Relaxed surfaces of PdTl (P63/mmc)

Miller indices refer to the conventional cell with roughly a = 4.2 Å, c = 5.5 Å. A slab's termination, or an adsorbate's site, needn't be the most stable one. Unless it was free, the lattice is the bulk crystal's, which may come from another functional.

A (11-20) slab (14 Pd and 14 Tl atoms), relaxed in r2SCAN:
28
Lattice="5.6 0 0 0 7.3191 0 0 0 29.1898" pbc="T T F"
Tl 4.299 2.39 7.458
Tl 4.3 6.329 8.997
Pd 1.5 6.244 9.128
Tl 1.5 1.595 9.283
Pd 0.087 3.896 9.373
Pd 2.912 3.896 9.373
Pd 0.091 0.125 11.292
Pd 2.91 0.125 11.292
Tl 4.3 2.576 11.459
Tl 1.499 4.95 11.628
Tl 4.3 6.171 13.385
Tl 1.5 1.264 13.461
Pd 0.088 3.703 13.638
Pd 2.911 3.703 13.638
Pd 0.111 7.275 15.552
Pd 2.888 7.276 15.552
Tl 4.3 2.396 15.729
Tl 1.5 4.807 15.804
Tl 4.299 6.029 17.562
Tl 1.5 1.084 17.73
Pd 0.11 3.535 17.898
Pd 2.891 3.535 17.898
Pd 0.112 7.082 19.816
Pd 2.887 7.083 19.817
Tl 4.3 2.065 19.907
Pd 4.3 4.734 20.062
Tl 1.5 4.65 20.193
Tl 1.499 1.27 21.732

A (11-20) slab (14 Pd and 14 Tl atoms), relaxed in r2SCAN:
28
Lattice="5.6 0 0 0 7.3191 0 0 0 27.077" pbc="T T F"
Pd 0 0 7.214
Pd 2.8 0 7.214
Tl 4.2 2.355 7.288
Tl 1.4 4.964 7.288
Tl 1.4 1.191 9.284
Pd 0 3.66 9.315
Pd 2.8 3.66 9.315
Tl 4.2 6.128 9.284
Pd 0 0 11.414
Pd 2.8 0 11.414
Tl 4.2 2.435 11.428
Tl 1.4 4.884 11.428
Tl 1.4 1.223 13.538
Pd 0 3.66 13.538
Pd 2.8 3.66 13.538
Tl 4.2 6.096 13.538
Tl 4.2 2.435 15.649
Tl 1.4 4.884 15.649
Pd 0 0 15.663
Pd 2.8 0 15.663
Tl 1.4 1.191 17.793
Pd 0 3.66 17.762
Pd 2.8 3.66 17.762
Tl 4.2 6.128 17.793
Tl 4.2 2.355 19.789
Tl 1.4 4.964 19.789
Pd 0 0 19.863
Pd 2.8 0 19.863

A (10-10) slab (8 Pd and 8 Tl atoms), relaxed in r2SCAN:
16
Lattice="4.2257 0 0 0 5.6 0 0 0 27.8183" pbc="T T F"
Tl 0 4.2 7.42
Pd 2.113 0.027 8.449
Pd 2.113 2.773 8.449
Tl 0 1.4 9.672
Tl 2.113 4.2 10.857
Pd 0 2.809 12.087
Pd 0 5.591 12.087
Tl 2.113 1.4 13.276
Tl 0 4.2 14.542
Pd 2.113 0.009 15.731
Pd 2.113 2.791 15.731
Tl 0 1.4 16.962
Tl 2.113 4.2 18.147
Pd 0 2.827 19.369
Pd 0 5.573 19.369
Tl 2.113 1.4 20.398

A (21-30) slab (16 Pd and 16 Tl atoms), relaxed in r2SCAN:
32
Lattice="5.6 0 0 0 11.18 0 0 0 25.4654" pbc="T T F"
Tl 1.313 9.067 7.935
Tl 4.114 6.186 8.266
Pd 2.711 3.86 8.562
Pd 5.516 3.859 8.562
Tl 1.314 1.43 8.724
Pd 4.114 1.489 8.8
Tl 4.113 10.106 9.557
Pd 2.699 7.82 10.076
Pd 5.529 7.821 10.077
Tl 1.312 5.396 10.365
Tl 4.114 3.244 10.935
Pd 2.698 0.717 11.199
Pd 5.529 0.717 11.199
Tl 1.314 9.529 11.928
Tl 4.113 7.237 12.457
Pd 2.713 4.791 12.732
Pd 5.513 4.792 12.733
Tl 1.313 2.346 13.008
Tl 4.114 0.054 13.537
Pd 2.729 8.866 14.267
Pd 5.498 8.866 14.266
Tl 1.314 6.339 14.531
Tl 4.112 4.187 15.101
Pd 2.728 1.762 15.389
Pd 5.499 1.762 15.389
Tl 1.313 10.657 15.908
Pd 1.314 8.094 16.665
Tl 4.114 8.153 16.741
Pd 2.716 5.724 16.904
Pd 5.511 5.723 16.903
Tl 1.314 3.397 17.199
Tl 4.113 0.516 17.53

A (20-21) slab (28 Pd and 28 Tl atoms), relaxed in r2SCAN:
56
Lattice="8.4513 0 0 2.1128 11.7827 0 0 0 26.5749" pbc="T T F"
Pd 8.45 0.029 7.46
Tl 2.097 4.293 7.552
Tl 6.341 4.31 7.552
Pd 8.441 2.633 8.125
Pd 4.222 2.654 8.158
Tl 6.235 0.895 8.748
Tl 2.202 0.898 8.766
Pd 4.215 5.349 8.97
Pd 8.451 5.332 8.977
Tl 2.116 9.631 9.034
Tl 6.333 9.547 9.262
Pd 8.501 7.955 9.834
Pd 4.169 7.956 9.853
Tl 6.335 6.284 10.532
Tl 2.106 6.25 10.573
Pd 4.21 10.644 10.68
Pd 8.464 10.648 10.661
Tl 8.457 3.217 10.831
Tl 4.218 3.254 10.858
Pd 6.338 1.529 11.541
Pd 2.113 1.519 11.55
Tl 2.104 11.605 12.264
Tl 6.345 11.613 12.262
Pd 6.352 4.184 12.416
Pd 2.098 4.173 12.452
Tl 4.211 8.552 12.576
Tl 8.468 8.551 12.555
Pd 2.112 6.836 13.31
Pd 6.34 6.86 13.265
Tl 4.241 5.144 13.998
Tl 8.434 5.146 14.02
Pd 6.354 9.523 14.123
Pd 2.099 9.512 14.159
Tl 2.107 2.083 14.313
Tl 6.347 2.091 14.311
Pd 4.225 0.394 15.025
Pd 8.452 0.384 15.034
Tl 4.234 10.442 15.717
Tl 8.445 10.479 15.744
Pd 8.439 3.048 15.914
Pd 4.241 3.052 15.895
Tl 2.116 7.412 16.043
Tl 6.346 7.446 16.002
Pd 4.282 5.74 16.722
Pd 8.401 5.741 16.741
Tl 2.119 4.149 17.313
Tl 6.335 4.065 17.541
Pd 4.237 8.347 17.605
Pd 8.452 8.364 17.598
Tl 4.137 1.015 17.809
Tl 8.555 1.019 17.826
Pd 4.229 11.042 18.417
Pd 8.462 11.063 18.45
Tl 2.11 9.386 19.023
Tl 6.354 9.403 19.023
Pd 6.34 1.884 19.115
